Relaxed point defects in Be2Si2AsP3 (C2)

Each is one defect in a periodic cell, named by the atoms that it adds and removes. Nearby atoms may have rearranged, and its site needn't be the most stable one. Unless it was free, the lattice is the bulk crystal's, which may come from another functional.

B in place of one P atom (As6BBe12P17Si12, charge -2), relaxed in r2SCAN:
48
Lattice="3.4528 -7.7514 4.6258 3.4528 7.7514 4.6258 -4.6133 0 9.262" pbc="T T T"
P 1.104 -1.312 3.521
P 1.108 3.804 3.492
Be -0.585 0.135 3.812
As 3.423 6.528 4.644
As 3.467 -3.853 4.665
Be 1.674 -2.594 5.208
Be 1.669 2.588 5.215
P 0.005 1.241 5.699
Si 4.038 -0.063 6.412
Si 4.034 5.108 6.395
Si 3.815 -5.402 6.462
B 2.301 -6.514 6.941
P 2.303 -1.402 6.94
P 2.302 3.769 6.94
Si 0.788 -5.4 7.418
Si 0.566 -0.063 7.469
Si 0.569 5.109 7.486
P -1.183 -1.331 8.145
P 4.597 1.242 8.184
P -1.176 3.834 8.153
Be 2.932 -2.592 8.672
Be -2.843 0.002 8.675
Be 2.933 2.59 8.663
As 1.14 -3.851 9.217
As 1.18 6.526 9.24
As 1.139 1.339 9.262
Be -0.613 -2.599 9.846
Be -0.657 2.573 9.873
Be 5.188 0.134 10.069
P 3.5 -1.311 10.363
P -2.332 1.269 10.385
P 3.495 3.806 10.388
Si 1.725 -5.226 11.005
Si 1.735 -0.081 11.043
Si 1.748 5.084 11.008
P -0.005 -6.565 11.572
P -0.007 -1.408 11.571
P -0.006 3.777 11.573
Si -1.737 -5.226 12.137
Si -1.749 -0.079 12.099
Si -1.76 5.086 12.136
P 2.324 1.266 12.756
Be 0.604 -2.598 13.293
Be 0.649 2.571 13.268
As -1.15 1.338 13.882
Be 2.834 0 14.467
P 1.173 -1.332 14.997
P 1.167 3.832 14.989

B in place of one P atom (As6BBe12P17Si12), loosely relaxed in r2SCAN:
48
Lattice="3.4528 -7.7514 4.6258 3.4528 7.7514 4.6258 -4.6133 0 9.262" pbc="T T T"
P 1.108 -1.344 3.546
P 1.133 3.826 3.516
Be -0.537 -0.012 4.025
As 3.454 -3.857 4.665
Be 1.688 -2.602 5.229
Be 1.676 2.577 5.218
P 0.008 1.244 5.73
Si 4.166 -5.331 6.369
Si 4.007 -0.076 6.383
Si 4.024 5.096 6.424
P 2.319 -6.584 6.939
P 2.294 -1.419 6.946
P 2.275 3.752 6.944
Si 0.581 -5.25 7.479
Si 0.543 -0.107 7.462
Si 0.559 5.095 7.494
P -1.216 -1.344 8.162
P 4.556 1.237 8.151
Be 2.925 -2.608 8.647
Be 2.901 2.582 8.655
Be -2.717 0.156 8.773
As 1.133 -3.825 9.25
As 1.091 1.295 9.258
As 1.121 6.503 9.27
Be -0.584 2.62 9.767
Be -0.644 -2.587 9.868
Be 5.133 0.001 9.866
P 3.467 -1.352 10.359
P 3.458 3.82 10.356
B -2.549 1.02 10.489
Si 1.696 -5.255 11.01
Si 1.706 -0.096 11.047
Si 1.705 5.076 11.023
P -0.015 -6.586 11.606
P -0.04 -1.399 11.584
P -0.058 3.722 11.56
Si -1.794 -0.014 12.017
Si -1.746 -5.241 12.14
Si -1.739 5.114 12.134
P 2.223 -3.921 12.765
P 2.276 1.248 12.78
Be 0.572 -2.577 13.291
Be 0.598 2.57 13.293
As -1.173 1.329 13.868
As -1.124 6.547 13.932
Be 2.806 0.008 14.507
P 1.16 -1.332 14.996
P 1.155 3.826 15.004

B in place of one P atom (As6BBe12P17Si12, charge +2), loosely relaxed in r2SCAN:
48
Lattice="3.4528 -7.7514 4.6258 3.4528 7.7514 4.6258 -4.6133 0 9.262" pbc="T T T"
P 1.071 -0.877 3.089
P 1.155 3.786 3.482
Be -0.621 0.098 4.061
As 3.434 6.575 4.728
Be 1.7 2.598 5.206
Be 1.794 -2.807 5.502
P 0.043 1.28 5.733
Si 4.047 -0.064 6.345
Si 3.995 -5.47 6.403
Si 4.065 5.086 6.385
P 2.324 -1.375 6.94
P 2.335 3.78 6.944
P 2.13 -6.534 6.99
Si 0.481 -5.193 7.514
Si 0.582 -0.061 7.461
Si 0.612 5.128 7.466
P 4.574 1.251 8.118
P -1.15 3.855 8.137
P -1.132 -1.325 8.179
Be 2.952 -2.625 8.623
Be 2.936 2.588 8.644
Be -2.7 0.038 8.73
As 1.156 -3.826 9.27
As 1.167 1.302 9.265
As 1.152 6.53 9.255
Be -0.309 2.805 9.753
Be -0.588 -2.591 9.864
Be 5.085 0.052 9.882
P 3.498 -1.361 10.314
P 3.441 3.846 10.349
P -2.236 -3.905 10.386
B -3.068 0.476 10.783
Si 1.745 -5.245 11.028
Si 1.778 -0.088 11.049
Si 1.739 5.151 11.023
P 0.099 -1.475 11.575
P 0.027 3.799 11.602
P 0.027 -6.586 11.658
Si -1.518 -0.048 11.974
Si -1.725 -5.248 12.137
Si -1.713 5.139 12.065
P 2.24 1.259 12.811
Be 0.648 -2.617 13.315
Be 0.619 2.606 13.314
As -1.147 1.381 13.828
As -1.092 -3.906 13.932
Be 2.855 0.02 14.499
P 1.193 -1.311 14.967

B in place of one P atom (As6BBe12P17Si12, charge -1, atomic moments summing to 0.5 μB), loosely relaxed in r2SCAN:
48
Lattice="3.4528 -7.7514 4.6258 3.4528 7.7514 4.6258 -4.6133 0 9.262" pbc="T T T"
P 1.148 -1.331 3.518
P 1.142 3.831 3.502
Be -0.522 -0.017 4.008
As 3.462 -3.855 4.657
Be 1.69 -2.598 5.21
Be 1.691 2.583 5.208
P 0.022 1.245 5.718
Si 4.195 -5.342 6.356
Si 4.03 -0.072 6.368
Si 4.035 5.112 6.4
P 2.336 -6.567 6.926
P 2.313 -1.414 6.926
P 2.299 3.764 6.931
Si 0.594 -5.251 7.46
Si 0.574 -0.096 7.463
Si 0.552 5.071 7.488
P -1.191 -1.328 8.144
P 4.576 1.242 8.137
P -1.213 3.806 8.149
Be 2.941 -2.599 8.636
Be 2.903 2.573 8.646
Be -2.683 0.185 8.776
As 1.146 -3.822 9.23
As 1.1 1.328 9.248
As 1.138 6.496 9.25
Be -0.827 2.392 9.803
Be -0.627 -2.577 9.855
Be 5.152 -0.007 9.856
P 3.462 3.832 10.347
P 3.477 -1.347 10.356
B -2.369 1.209 10.478
Si 1.716 -5.237 10.999
Si 1.709 -0.091 11.017
Si 1.688 5.069 11.021
P -0.06 3.705 11.528
P 0.009 -6.573 11.587
P -0.037 -1.382 11.573
Si -1.797 0.027 11.965
Si -1.728 -5.234 12.123
Si -1.717 5.106 12.132
P 2.285 1.25 12.763
Be 0.586 -2.584 13.269
Be 0.606 2.577 13.271
As -1.163 1.327 13.852
As -1.088 6.562 13.898
Be 2.826 0.001 14.49
P 1.175 -1.337 14.987
P 1.167 3.834 14.987

B in place of one P atom (As6BBe12P17Si12, charge +1, atomic moments summing to 0.6 μB), loosely relaxed in r2SCAN:
48
Lattice="3.4528 -7.7514 4.6258 3.4528 7.7514 4.6258 -4.6133 0 9.262" pbc="T T T"
P 1.13 3.808 3.523
P 1.107 -1.352 3.558
Be -0.536 -0.01 4.03
As 3.435 1.325 4.611
As 3.444 -3.864 4.663
Be 1.681 -2.591 5.234
Be 1.667 2.581 5.223
P 0.01 1.23 5.729
Si 4.151 -5.325 6.362
Si 4.013 -0.078 6.384
Si 4.028 5.101 6.426
P 2.315 -6.598 6.945
P 2.297 -1.431 6.944
P 2.276 3.745 6.941
Si 0.574 -5.248 7.474
Si 0.549 -0.105 7.471
Si 0.547 5.079 7.504
P -1.21 -1.356 8.172
P 4.547 1.226 8.158
P -1.239 3.801 8.159
Be 2.921 -2.589 8.647
Be 2.893 2.586 8.654
Be -2.695 0.192 8.751
As 1.137 -3.834 9.244
As 1.079 1.303 9.261
As 1.116 6.491 9.271
Be -0.753 2.48 9.786
Be -0.648 -2.58 9.873
Be 5.126 0.004 9.871
P 3.466 -1.369 10.361
P 3.452 3.812 10.351
B -2.454 1.104 10.518
Si 1.701 -5.247 11.009
Si 1.703 -0.092 11.039
Si 1.68 5.063 11.027
P -0.087 3.684 11.549
P -0.012 -6.586 11.604
P -0.041 -1.412 11.586
Si -1.798 -0.014 12.023
Si -1.756 -5.244 12.137
Si -1.735 5.118 12.135
P 2.269 1.236 12.784
Be 0.578 -2.578 13.287
Be 0.594 2.574 13.285
As -1.107 6.56 13.938
Be 2.809 0.007 14.504
P 1.161 -1.343 14.995
P 1.156 3.814 14.996

Ag in place of one Be atom (AgAs16Be31P48Si32, charge -1), relaxed in r2SCAN:
128
Lattice="-13.8254 0 4.6414 -9.2122 -10.3352 -4.6206 9.2122 -10.3352 4.6206" pbc="T T T"
Si -8.649 -7.811 -2.874
P -10.423 -9.065 -2.473
Si -6.316 -10.432 -1.782
Si -6.337 -5.243 -1.763
P -2.33 -14.248 -1.102
P -7.914 -11.82 -1.143
P -13.835 -9.069 -1.098
P -2.328 -9.083 -1.106
P -8.09 -6.502 -1.104
P -2.327 -3.916 -1.102
Be -3.99 -12.917 -0.603
Ag -9.654 -10.31 -0.588
Be -3.993 -7.761 -0.596
As -5.752 -14.164 0.015
As -0.001 -11.575 0.005
As -17.274 -8.991 0.021
As -5.766 -9 -0.001
As -11.51 -6.411 0.025
As -0.002 -6.405 0.007
As -5.76 -3.828 0.012
As 0.006 -1.241 0.006
As -11.658 -11.647 0.061
Be -7.536 -18.083 0.608
Be -13.301 -15.503 0.616
Be -1.777 -15.5 0.596
Be -7.516 -12.951 0.625
Be -13.33 -10.323 0.621
Be -1.782 -10.335 0.6
Be -19.063 -7.76 0.619
Be -7.514 -7.72 0.619
Be -13.293 -5.171 0.609
Be -1.78 -5.163 0.61
Be -7.54 -2.589 0.608
P -3.438 -16.819 1.108
P -9.197 -14.253 1.118
P -14.943 -11.67 1.12
P -3.431 -11.668 1.109
P -20.715 -9.09 1.124
P -14.945 -6.506 1.121
P -3.428 -6.503 1.109
P -9.19 -3.922 1.118
P -3.431 -1.344 1.118
P -9.128 -8.948 1.283
Si -5.173 -15.572 1.774
Si -10.967 -13.003 1.785
Si 0.582 -12.99 1.774
Si -16.683 -10.415 1.784
Si -5.183 -10.405 1.776
Si -10.931 -7.8 1.826
Si 0.583 -7.823 1.774
Si -16.697 -5.242 1.788
Si -5.18 -5.242 1.784
Si -10.938 -2.656 1.782
Si 0.621 -2.682 1.752
Si -5.173 -0.07 1.784
P -6.908 -16.9 2.319
P -12.672 -14.343 2.345
P -1.148 -14.324 2.315
P -18.402 -11.733 2.318
P -6.918 -11.729 2.324
P -12.665 -9.151 2.33
P -1.151 -9.155 2.314
P -18.428 -6.575 2.33
P -6.901 -6.563 2.327
P 4.613 -6.571 2.315
P -12.668 -3.988 2.324
P -1.137 -3.984 2.319
P -6.905 -1.406 2.317
Si -2.875 -18.134 2.843
Si 2.882 -5.236 2.849
Si -8.646 -15.575 2.865
Si -14.4 -12.994 2.873
Si -2.882 -12.992 2.858
Si -8.644 -10.387 2.896
Si 2.881 -10.407 2.86
Si -14.398 -7.826 2.876
Si -2.886 -7.825 2.86
Si -8.644 -5.24 2.874
Si -14.397 -2.654 2.876
Si -2.888 -2.67 2.877
Si -8.636 -0.074 2.868
P -10.396 -16.836 3.537
P -4.634 -14.248 3.529
P -10.4 -11.667 3.533
P 1.127 -11.666 3.526
P -4.636 -9.084 3.532
P 6.88 -9.083 3.512
P 1.13 -6.497 3.523
P -4.635 -3.93 3.52
P -10.39 -1.333 3.533
P -10.411 -6.468 3.563
Be -6.293 -18.088 4.028
Be -12.053 -15.502 4.041
Be -0.536 -15.508 4.029
Be -6.297 -12.915 4.031
Be 5.221 -12.923 4.027
Be -12.055 -10.336 4.041
Be -0.537 -10.338 4.027
Be -6.3 -7.756 4.037
Be 5.224 -7.748 4.028
Be -12.056 -5.168 4.037
Be -0.534 -5.169 4.028
Be -6.286 -2.587 4.031
As -13.81 -16.719 4.627
As -8.068 -14.158 4.641
As -2.31 -11.573 4.633
As 3.454 -8.99 4.634
As -2.308 -6.408 4.635
As -8.056 -3.82 4.639
As -8.063 -8.995 4.666
Be -9.847 -12.913 5.239
Be -4.088 -10.334 5.237
Be 7.416 -10.344 5.181
Be -9.845 -7.743 5.243
Be -9.838 -2.59 5.236
P -11.493 -14.253 5.748
P -5.734 -11.673 5.744
P 0.031 -9.09 5.734
P -5.736 -6.502 5.737
P -11.477 -3.949 5.711
P -11.492 -9.086 5.75
Si -7.478 -10.402 6.416
Si -1.718 -7.824 6.403
Si -7.484 -5.238 6.409
P -3.456 -9.147 6.945
P -9.211 -11.736 6.954
Si -5.192 -7.818 7.492
Be -2.842 -10.336 8.656

Ag in place of one Be atom (AgAs16Be31P48Si32, charge +1, atomic moments summing to 1.2 μB), relaxed in r2SCAN:
128
Lattice="-13.8254 0 4.6414 -9.2122 -10.3352 -4.6206 9.2122 -10.3352 4.6206" pbc="T T T"
Si -8.598 -7.799 -2.859
P -10.42 -9.049 -2.479
P -4.609 -6.569 -2.309
Si -6.3 -10.421 -1.785
Si -6.336 -5.237 -1.756
P -7.932 -11.844 -1.189
P -2.331 -14.243 -1.101
P -13.848 -9.07 -1.089
P -2.335 -9.078 -1.097
P -8.095 -6.49 -1.09
P -2.333 -3.915 -1.1
Be -3.988 -18.081 -0.579
Be -3.987 -12.911 -0.598
Ag -9.637 -10.312 -0.565
Be -4.003 -7.756 -0.598
Be -3.993 -2.591 -0.593
As -5.755 -14.153 0.007
As -0.004 -11.568 0.016
As -17.273 -8.985 0.021
As -5.778 -8.999 0.006
As -11.518 -6.389 0.027
As -0.007 -6.4 0.013
As -5.763 -3.823 0.016
As -11.675 -11.666 0.086
Be -7.538 -18.083 0.615
Be -13.293 -15.512 0.617
Be -1.778 -15.483 0.609
Be -7.534 -12.943 0.64
Be -13.325 -10.275 0.639
Be -1.786 -10.33 0.606
Be -19.052 -7.751 0.621
Be -7.523 -7.724 0.612
Be -1.791 -5.172 0.602
Be -7.539 -2.582 0.614
P -3.435 -16.807 1.11
P -9.189 -14.263 1.118
P -14.934 -11.672 1.121
P -3.435 -11.664 1.11
P -20.701 -9.093 1.116
P -14.953 -6.498 1.123
P -3.434 -6.51 1.11
P -9.189 -3.913 1.123
P -3.429 -1.337 1.113
P -9.185 -8.93 1.313
Si 0.615 -2.721 1.706
Si -5.183 -15.56 1.786
Si -10.927 -13.02 1.834
Si 0.581 -12.986 1.782
Si -16.68 -10.398 1.786
Si -5.187 -10.406 1.78
Si 0.578 -7.822 1.777
Si -16.701 -5.239 1.793
Si -5.177 -5.244 1.779
Si -10.94 -2.649 1.785
Si -5.175 -0.067 1.784
Si -10.98 -7.758 1.852
P -6.909 -16.897 2.321
P -12.681 -14.341 2.341
P -1.152 -14.314 2.323
P -18.395 -11.744 2.314
P -6.928 -11.726 2.325
P 4.612 -11.735 2.321
P -1.153 -9.154 2.317
P -6.907 -6.566 2.337
P 4.616 -6.567 2.326
P -12.67 -3.986 2.323
P -1.139 -4.001 2.313
P -6.903 -1.403 2.325
P -12.681 -9.138 2.356
Si -2.881 -2.682 2.845
Si -2.902 -18.121 2.867
Si -8.64 -15.576 2.878
Si -14.397 -12.986 2.887
Si -2.887 -12.982 2.864
Si -8.645 -10.396 2.925
Si 2.877 -10.408 2.87
Si -14.417 -7.81 2.885
Si -2.888 -7.828 2.864
Si -8.643 -5.231 2.877
Si 2.875 -5.24 2.855
Si -14.403 -2.662 2.869
Si -8.633 -0.066 2.868
P -10.392 -16.835 3.54
P -4.64 -14.238 3.534
P 1.121 -11.665 3.534
P -4.642 -9.086 3.532
P 6.883 -9.069 3.52
P 1.127 -6.5 3.529
P -4.634 -3.928 3.533
P -10.384 -1.328 3.534
P -10.403 -11.661 3.558
P -10.408 -6.453 3.585
Be -6.299 -18.077 4.035
Be -0.539 -15.492 4.036
Be -6.305 -12.916 4.038
Be -0.539 -10.334 4.03
Be -6.295 -7.756 4.043
Be -12.066 -5.167 4.033
Be -0.537 -5.178 4.03
Be -6.279 -2.582 4.032
Be -12.032 -15.501 4.056
Be -12.063 -10.329 4.059
As -13.827 -16.716 4.636
As -8.074 -14.155 4.649
As -2.312 -11.568 4.638
As 3.454 -8.985 4.637
As -2.307 -6.41 4.636
As -8.048 -3.817 4.644
As -13.816 -1.243 4.633
As -8.066 -8.975 4.68
Be -4.096 -15.495 5.235
Be 7.427 -10.367 5.185
Be -4.092 -10.334 5.237
Be -9.833 -2.586 5.228
Be -9.845 -12.918 5.257
Be -9.853 -7.74 5.259
P -5.738 -11.67 5.745
P 0.027 -9.086 5.735
P -5.732 -6.503 5.744
P -11.459 -3.959 5.702
P -11.494 -14.251 5.756
P -11.492 -9.083 5.761
Si -7.48 -10.41 6.425
Si -1.719 -7.822 6.405
Si -7.479 -5.238 6.413
P -3.451 -9.153 6.943
Si -5.177 -7.822 7.495
Be -2.836 -10.339 8.649

Ag in place of one Be atom (AgAs16Be31P48Si32, atomic moments summing to 0.6 μB), relaxed in r2SCAN:
128
Lattice="-13.8254 0 4.6414 -9.2122 -10.3352 -4.6206 9.2122 -10.3352 4.6206" pbc="T T T"
Si -8.633 -7.823 -2.855
P -10.465 -9.07 -2.491
P -4.605 -6.576 -2.311
Si -6.308 -10.431 -1.771
Si -6.338 -5.248 -1.763
P -2.323 -14.245 -1.104
P -7.928 -11.824 -1.141
P -13.856 -9.064 -1.099
P -2.328 -9.081 -1.102
P -8.095 -6.503 -1.095
P -2.329 -3.914 -1.102
Be -3.981 -12.915 -0.599
Ag -9.67 -10.288 -0.604
Be -3.992 -7.757 -0.595
As -5.742 -14.162 0.015
As 0.004 -11.566 0.008
As -17.282 -8.988 0.02
As -5.763 -8.998 0.008
As -11.512 -6.408 0.027
As -0.001 -6.401 0.008
As -5.768 -3.828 0.008
As 0.006 -1.24 0.003
As -11.685 -11.647 0.058
Be -7.538 -18.08 0.609
Be -13.291 -15.502 0.61
Be -1.777 -15.491 0.602
Be -7.501 -12.951 0.63
Be -19.046 -12.92 0.615
Be -13.332 -10.281 0.626
Be -1.779 -10.332 0.603
Be -19.067 -7.758 0.622
Be -7.511 -7.724 0.62
Be -13.297 -5.168 0.612
Be -1.781 -5.165 0.604
Be -7.543 -2.585 0.607
P -3.439 -16.811 1.104
P -9.18 -14.256 1.112
P -14.938 -11.666 1.118
P -3.425 -11.668 1.111
P -20.714 -9.1 1.129
P -14.949 -6.503 1.12
P -3.428 -6.503 1.11
P -9.189 -3.919 1.119
P -3.441 -1.341 1.1
P -9.144 -8.96 1.294
Si 0.625 -2.688 1.741
Si -5.174 -15.567 1.78
Si -10.921 -12.997 1.804
Si 0.581 -12.988 1.773
Si -16.682 -10.404 1.784
Si -5.174 -10.405 1.781
Si -10.937 -7.786 1.835
Si 0.582 -7.819 1.774
Si -16.699 -5.242 1.791
Si -5.177 -5.24 1.778
Si -10.939 -2.654 1.783
Si -5.182 -0.067 1.778
P -6.912 -16.894 2.318
P -12.671 -14.326 2.329
P -1.148 -14.32 2.319
P -18.397 -11.736 2.321
P -6.909 -11.729 2.328
P -1.148 -9.153 2.315
P -12.667 -9.138 2.339
P -6.899 -6.563 2.331
P 4.618 -6.568 2.317
P -12.669 -3.988 2.325
P -1.133 -3.986 2.313
P -6.909 -1.405 2.318
Si -2.884 -2.674 2.84
Si -2.904 -18.121 2.851
Si -8.645 -15.572 2.873
Si -14.396 -12.984 2.877
Si -2.881 -12.989 2.863
Si -8.629 -10.39 2.912
Si 2.88 -10.407 2.86
Si -14.406 -7.817 2.878
Si -2.882 -7.824 2.862
Si -8.64 -5.235 2.874
Si 2.886 -5.234 2.852
Si -14.398 -2.656 2.874
Si -8.639 -0.07 2.866
P -10.396 -16.835 3.538
P -4.633 -14.246 3.534
P -10.395 -11.657 3.546
P 1.125 -11.665 3.525
P -4.633 -9.081 3.534
P 6.881 -9.076 3.504
P 1.133 -6.494 3.523
P -4.634 -3.922 3.523
P -10.388 -1.332 3.534
P -10.405 -6.461 3.571
Be -6.308 -18.079 4.029
Be -12.04 -15.499 4.046
Be -0.539 -15.503 4.032
Be -6.293 -12.916 4.037
Be 5.214 -12.929 4.016
Be -12.055 -10.327 4.046
Be -0.537 -10.337 4.027
Be -6.292 -7.751 4.041
Be 5.226 -7.747 4.028
Be -12.055 -5.166 4.037
Be -0.532 -5.171 4.026
Be -6.282 -2.58 4.03
As -13.824 -16.728 4.635
As -8.066 -14.156 4.645
As -2.309 -11.571 4.636
As 3.452 -8.985 4.63
As -2.303 -6.406 4.635
As -8.051 -3.815 4.639
As -8.055 -8.987 4.671
Be -9.845 -12.919 5.244
Be 7.408 -10.356 5.159
Be -4.086 -10.333 5.237
Be -9.842 -7.741 5.247
P -5.732 -11.67 5.745
P 0.03 -9.086 5.732
P -5.728 -6.495 5.74
P -11.469 -3.948 5.71
P -11.494 -14.254 5.752
P -11.489 -9.08 5.753
Si -7.478 -10.405 6.416
Si -1.717 -7.822 6.403
Si -7.478 -5.235 6.408
P -3.45 -9.15 6.945
P -9.213 -11.736 6.951
Si -5.183 -7.821 7.488
Be -2.841 -10.34 8.655

Cu in place of one Si atom (As6Be12CuP18Si11, charge -3), relaxed in r2SCAN:
48
Lattice="3.4528 -7.7514 4.6258 3.4528 7.7514 4.6258 -4.6133 0 9.262" pbc="T T T"
P 1.121 -1.296 3.509
P 1.118 3.847 3.543
Be -0.565 0.029 3.975
As 3.42 1.331 4.606
As 3.459 -3.844 4.666
Be 1.706 -2.592 5.172
Be 1.677 2.641 5.215
P 0.021 1.264 5.722
Si 4.034 -0.063 6.385
Si 4.036 5.127 6.393
Cu 4.067 -5.283 6.456
P 2.276 -6.572 6.924
P 2.307 -1.41 6.928
P 2.322 3.773 6.962
Si 0.588 -5.32 7.479
Si 0.582 -0.073 7.468
Si 0.565 5.09 7.488
P -1.167 -1.344 8.14
P 4.605 1.257 8.139
P -1.17 3.817 8.169
Be 2.947 -2.603 8.656
Be -2.786 0.021 8.693
Be 2.964 2.579 8.658
As 1.144 -3.847 9.237
As 1.193 1.34 9.242
As 1.14 6.502 9.271
Be -0.622 -2.603 9.857
Be 5.113 0.007 9.895
Be -0.616 2.529 9.869
P -2.251 1.253 10.345
P 3.45 -1.348 10.361
P 3.482 3.819 10.375
Si 1.718 -5.24 11.028
Si 1.716 -0.081 11.039
Si 1.718 5.064 11.028
P -0.011 -6.559 11.584
P 0.01 -1.428 11.584
P -0.032 3.768 11.575
Si -1.736 -0.05 12.027
Si -1.717 -5.168 12.157
Si -1.795 5.082 12.182
P 2.224 1.26 12.795
Be 0.585 -2.615 13.288
Be 0.571 2.578 13.28
As -1.134 6.551 13.889
Be 2.802 -0.001 14.498
P 1.161 -1.35 15.008
P 1.146 3.827 14.972

Cu in place of one Si atom (As6Be12CuP18Si11, charge -1, atomic moments summing to 1.2 μB), relaxed in r2SCAN:
48
Lattice="3.4528 -7.7514 4.6258 3.4528 7.7514 4.6258 -4.6133 0 9.262" pbc="T T T"
P 1.14 -1.336 3.524
Be -0.519 0.028 3.988
As 3.433 1.349 4.598
As 3.455 -3.872 4.675
Be 1.686 -2.601 5.238
Be 1.671 2.626 5.214
P 0.023 1.26 5.725
Si 4.025 -0.062 6.372
Si 4.03 5.108 6.395
Cu 4.129 -5.269 6.506
P 2.296 -6.583 6.894
P 2.307 -1.403 6.942
P 2.307 3.768 6.956
Si 0.599 -5.272 7.475
Si 0.567 -0.074 7.472
Si 0.568 5.098 7.488
P -1.165 -1.361 8.14
P 4.577 1.245 8.136
P 4.554 -3.855 8.182
P -1.18 3.821 8.162
Be 2.931 -2.558 8.681
Be -2.797 -0.017 8.65
Be 2.932 2.578 8.654
As 1.153 -3.833 9.247
As 1.147 1.329 9.26
As 1.145 6.518 9.255
Be -0.625 -2.602 9.86
Be 5.126 0.003 9.858
Be -0.65 2.567 9.868
P -2.273 1.198 10.303
P 3.46 -1.327 10.375
P 3.472 3.822 10.362
Si 1.718 -5.241 11.023
Si 1.718 -0.075 11.049
Si 1.715 5.079 11.018
P -0.006 -6.575 11.573
P -0.002 -1.433 11.587
P -0.038 3.77 11.571
Si -1.733 -5.223 12.137
Si -1.738 -0.063 12.062
Si -1.781 5.103 12.156
P 2.257 1.265 12.789
Be 0.61 -2.607 13.309
Be 0.6 2.591 13.276
As -1.138 6.534 13.888
Be 2.816 0.008 14.483
P 1.165 -1.339 14.993
P 1.158 3.829 14.988

Cu in place of one Si atom (As6Be12CuP18Si11, charge +1, atomic moments summing to 1.2 μB), relaxed in r2SCAN:
48
Lattice="3.4528 -7.7514 4.6258 3.4528 7.7514 4.6258 -4.6133 0 9.262" pbc="T T T"
P 1.133 -1.347 3.526
P 1.12 3.842 3.541
Be -0.508 0.02 4.012
As 3.455 -3.855 4.68
Be 1.674 -2.573 5.247
Be 1.668 2.589 5.214
P 0.018 1.246 5.735
Cu 4.098 -5.301 6.439
Si 4.03 -0.05 6.385
Si 4.031 5.099 6.39
P 2.295 -6.604 6.935
P 2.311 -1.402 6.943
P 2.294 3.762 6.942
Si 0.589 -5.245 7.475
Si 0.555 -0.073 7.485
Si 0.566 5.105 7.484
P -1.172 -1.362 8.16
P 4.561 1.254 8.154
P -1.192 3.825 8.163
Be 2.918 -2.569 8.649
Be -2.822 0.003 8.649
Be 2.914 2.6 8.65
As 1.155 -3.831 9.25
As 1.131 1.324 9.266
As 1.133 6.519 9.255
Be 5.134 0.018 9.839
Be -0.633 -2.591 9.866
Be -0.647 2.615 9.867
P -2.232 1.189 10.325
P 3.479 3.825 10.349
P 3.477 -1.339 10.353
Si 1.713 -5.24 11.028
Si 1.719 -0.078 11.04
Si 1.723 5.095 11.021
P -0.013 -6.576 11.579
P 0.003 -1.448 11.584
P -0.018 3.761 11.57
Si -1.741 -5.221 12.139
Si -1.726 -0.074 12.1
Si -1.758 5.101 12.121
P 2.263 1.249 12.782
Be 0.624 -2.578 13.307
Be 0.615 2.599 13.279
As -1.16 1.35 13.87
As -1.155 6.521 13.889
Be 2.821 0.025 14.483
P 1.166 -1.334 14.99
P 1.165 3.825 14.987

Cu in place of one Si atom (As6Be12CuP18Si11, charge -2, atomic moments summing to 0.6 μB), loosely relaxed in r2SCAN:
48
Lattice="3.4528 -7.7514 4.6258 3.4528 7.7514 4.6258 -4.6133 0 9.262" pbc="T T T"
P 1.119 -1.303 3.512
P 1.119 3.857 3.559
Be -0.531 0.055 3.957
As 3.431 1.336 4.604
As 3.39 -3.873 4.688
Be 1.671 -2.582 5.189
Be 1.681 2.635 5.225
P 0.023 1.26 5.725
Si 4.025 -0.075 6.374
Si 4.025 5.118 6.398
Cu 4.101 -5.273 6.457
P 2.276 -6.56 6.874
P 2.298 -1.411 6.932
P 2.312 3.766 6.973
Si 0.58 -5.284 7.468
Si 0.574 -0.078 7.474
Si 0.557 5.086 7.49
P -1.169 -1.351 8.143
P 4.577 1.24 8.132
P -1.183 3.803 8.178
Be 2.944 -2.594 8.658
Be -2.792 0.001 8.688
Be 2.939 2.57 8.665
As 1.146 -3.841 9.241
As 1.145 6.521 9.249
As 1.169 1.315 9.266
Be -0.626 -2.607 9.863
Be 5.114 -0.003 9.861
Be -0.631 2.528 9.877
P 3.455 -1.346 10.366
P -2.259 1.2 10.359
P 3.46 3.826 10.362
Si 1.717 -5.247 11.025
Si 1.708 5.082 11.023
Si 1.713 -0.101 11.056
P -0.011 -6.57 11.588
P 0.004 -1.464 11.615
P -0.037 3.765 11.568
Si -1.741 -5.206 12.145
Si -1.723 -0.074 12.056
Si -1.786 5.08 12.185
P 2.242 1.254 12.794
Be 0.586 -2.642 13.329
Be 0.587 2.586 13.278
As -1.135 6.54 13.89
Be 2.808 -0.002 14.498
P 1.163 -1.362 15.011
P 1.147 3.828 14.984

Cu in place of one Si atom (As6Be12CuP18Si11, atomic moments summing to 1.8 μB), relaxed in r2SCAN:
48
Lattice="3.4528 -7.7514 4.6258 3.4528 7.7514 4.6258 -4.6133 0 9.262" pbc="T T T"
P 1.125 -1.338 3.515
P 1.118 3.851 3.534
Be -0.533 0.016 4.005
As 3.437 1.344 4.608
As 3.445 -3.839 4.656
Be 1.667 -2.589 5.235
Be 1.662 2.588 5.208
P 0.009 1.251 5.727
Cu 4.065 -5.306 6.437
Si 4.023 -0.061 6.382
Si 4.022 5.102 6.386
P 2.261 -6.585 6.935
P 2.298 -1.403 6.935
P 2.293 3.765 6.937
Si 0.557 -5.263 7.478
Si 0.559 -0.071 7.475
Si 0.559 5.096 7.479
P 4.567 1.254 8.142
P -1.176 -1.346 8.153
P -1.187 3.823 8.156
Be 2.907 -2.586 8.641
Be 2.922 2.59 8.644
Be -2.825 0.009 8.66
As 1.136 -3.836 9.245
As 1.151 1.328 9.253
As 1.13 6.514 9.251
Be 5.116 0.009 9.844
Be -0.641 -2.593 9.859
Be -0.623 2.589 9.857
P -2.23 1.227 10.33
P 3.462 -1.344 10.351
P 3.462 3.825 10.356
Si 1.707 -5.242 11.023
Si 1.71 -0.082 11.033
Si 1.714 5.096 11.023
P -0.018 -6.572 11.575
P -0.009 -1.436 11.577
P -0.021 3.766 11.567
Si -1.743 -5.221 12.13
Si -1.738 -0.067 12.084
Si -1.762 5.098 12.125
P 2.238 1.246 12.782
Be 0.613 -2.597 13.298
Be 0.594 2.59 13.277
As -1.159 6.53 13.887
Be 2.809 0.01 14.482
P 1.158 -1.336 14.988
P 1.153 3.829 14.98
